Relaxed structures from a DFT study of these cases:
- bis(ethylcyclopentadienyl)ruthenium adsorbed on a full inhibitor layer of benzotriazole (bound by benzotriazole → C6H5N3*; 1.9 per nm²) on bare Ru(0001)
- the reaction Ru(EtCp)2 → C14H17Ru* + H* (by C-H scission; Ru(EtCp)2 = bis(ethylcyclopentadienyl)ruthenium) at a full inhibitor layer of benzotriazole (bound by benzotriazole → C6H5N3*; 1.9 per nm²) on bare Ru(0001)
- bis(ethylcyclopentadienyl)ruthenium adsorbed on a full inhibitor layer of benzotriazole (bound by benzotriazole → C6H5N3*; 1.9 per nm²), less one molecule per cell, on bare Ru(0001)
- the reaction Ru(EtCp)2 → C14H17Ru* + H* (by C-H scission; Ru(EtCp)2 = bis(ethylcyclopentadienyl)ruthenium) at a full inhibitor layer of benzotriazole (bound by benzotriazole → C6H5N3*; 1.9 per nm²), less one molecule per cell, on bare Ru(0001)

They can include metastable forms and reference structures, such as a clean host or a free molecule. Learned potentials proposed many of the starting structures, and made any amorphous part.

A slab (C26H28N6Ru101), relaxed in r2SCAN+rVV10 with the first 50 atoms held:
161
Lattice="13.485 0 0 -6.7425 11.6784 0 0 0 27.5" pbc="T T F"
Ru 0 1.557 6
Ru 2.697 1.557 6
Ru 5.394 1.557 6
Ru 8.091 1.557 6
Ru 10.788 1.557 6
Ru -1.349 3.893 6
Ru 1.348 3.893 6
Ru 4.045 3.893 6
Ru 6.742 3.893 6
Ru 9.439 3.893 6
Ru -2.697 6.229 6
Ru 0 6.229 6
Ru 2.697 6.229 6
Ru 5.394 6.229 6
Ru 8.091 6.229 6
Ru -4.046 8.564 6
Ru -1.349 8.564 6
Ru 1.348 8.564 6
Ru 4.045 8.564 6
Ru 6.742 8.564 6
Ru -5.394 10.9 6
Ru -2.697 10.9 6
Ru 0 10.9 6
Ru 2.697 10.9 6
Ru 5.394 10.9 6
Ru 1.348 0.779 8.126
Ru 4.045 0.779 8.126
Ru 6.742 0.779 8.126
Ru 9.439 0.779 8.126
Ru 12.136 0.779 8.126
Ru 0 3.114 8.126
Ru 2.697 3.114 8.126
Ru 5.394 3.114 8.126
Ru 8.091 3.114 8.126
Ru 10.788 3.114 8.126
Ru -1.349 5.45 8.126
Ru 1.348 5.45 8.126
Ru 4.045 5.45 8.126
Ru 6.742 5.45 8.126
Ru 9.439 5.45 8.126
Ru -2.697 7.786 8.126
Ru 0 7.786 8.126
Ru 2.697 7.786 8.126
Ru 5.394 7.786 8.126
Ru 8.091 7.786 8.126
Ru -4.046 10.121 8.126
Ru -1.349 10.121 8.126
Ru 1.348 10.121 8.126
Ru 4.045 10.121 8.126
Ru 6.742 10.121 8.126
Ru 0.011 1.583 10.231
Ru 2.709 1.573 10.248
Ru 5.391 1.559 10.222
Ru 10.784 1.571 10.249
Ru -1.33 3.899 10.221
Ru 4.042 3.878 10.248
Ru 6.733 3.895 10.244
Ru -2.685 6.223 10.241
Ru 2.704 6.217 10.246
Ru 8.086 6.238 10.237
Ru 1.347 8.529 10.212
Ru -4.056 8.557 10.244
Ru -1.36 8.57 10.243
Ru 4.069 8.578 10.201
Ru -5.409 10.891 10.248
Ru -0.032 10.925 10.226
Ru 2.741 10.923 10.224
Ru 8.08 1.566 10.255
Ru 1.359 3.865 10.28
Ru 9.45 3.892 10.265
Ru -0.006 6.226 10.267
Ru 5.403 6.256 10.271
Ru 6.73 8.563 10.265
Ru -2.689 10.91 10.262
Ru 5.393 10.87 10.267
Ru 1.358 10.13 12.187
Ru 1.352 0.803 12.259
Ru 4.049 0.776 12.319
Ru 9.464 0.801 12.304
Ru 12.176 0.775 12.261
Ru 5.396 3.064 12.346
Ru 8.059 3.122 12.291
Ru 10.737 3.077 12.332
Ru 4.056 5.444 12.311
Ru 9.357 5.446 12.319
Ru 1.361 5.469 12.283
Ru 6.753 5.467 12.283
Ru -2.705 7.739 12.309
Ru 2.657 7.747 12.294
Ru 0.023 7.839 12.327
Ru 8.064 7.769 12.311
Ru -4.01 10.128 12.285
Ru 6.79 0.763 12.373
Ru 0.004 3.096 12.361
Ru -1.367 5.56 12.433
Ru 5.365 7.789 12.429
Ru -1.335 10.158 12.389
Ru 2.644 3.143 12.539
Ru 4.019 10.246 12.463
Ru 6.839 10.216 12.466
H 6.746 8.59 13.378
N -1.351 3.945 13.572
N 3.875 8.653 13.624
N -2.299 6.546 14.03
N 3.011 11.296 14.013
C 3.88 4.152 14.128
H 4.156 5.272 14.191
H -3.925 9.6 14.225
C 1.763 10.64 14.244
C -5.783 10.966 14.235
N 2.765 8.296 14.344
C 1.67 9.208 14.311
C 4.931 3.163 14.445
N 11.193 3.496 14.431
H 1.447 5.551 14.374
C 0.356 8.547 14.419
C 0.561 11.498 14.367
H 12.217 0.923 14.5
Ru 2.538 1.001 14.512
C 10.067 5.77 14.465
C -0.809 9.412 14.537
C -0.714 10.821 14.522
C 10.143 4.354 14.748
H 8.845 7.521 14.707
C -4.475 10.469 14.653
C 2.648 3.794 14.802
H -1.698 6.849 14.794
H 3.519 11.597 14.837
H 7.446 0.749 14.922
H 5.865 3.552 14.852
C 8.872 6.443 14.857
H -1.722 8.975 14.926
H -1.553 11.401 14.887
H 0.363 7.629 15.005
C 1.589 4.787 15.176
C 0.562 0.184 15.309
C 4.241 2.145 15.302
H 0.623 4.288 15.292
C 12.748 0.891 15.47
C 9.08 3.747 15.459
C 7.848 5.815 15.555
H -0.587 1.941 15.731
C 2.952 2.677 15.685
H 9.185 2.69 15.679
H 6.971 6.382 15.844
C 7.982 4.466 15.887
C -4.113 10.996 15.933
H 4.842 1.561 15.993
H 4.924 10.849 16.245
C 1.557 0.152 16.333
H 2.861 6.168 16.266
C 1.967 5.567 16.439
C 11.871 0.209 16.52
H 7.214 3.97 16.469
H -3.237 10.74 16.511
H 10.925 0.744 16.648
H 2.505 2.619 16.671
H 1.163 6.245 16.731
H 1.499 0.687 17.271
H 2.153 4.887 17.273
H 12.37 0.196 17.491
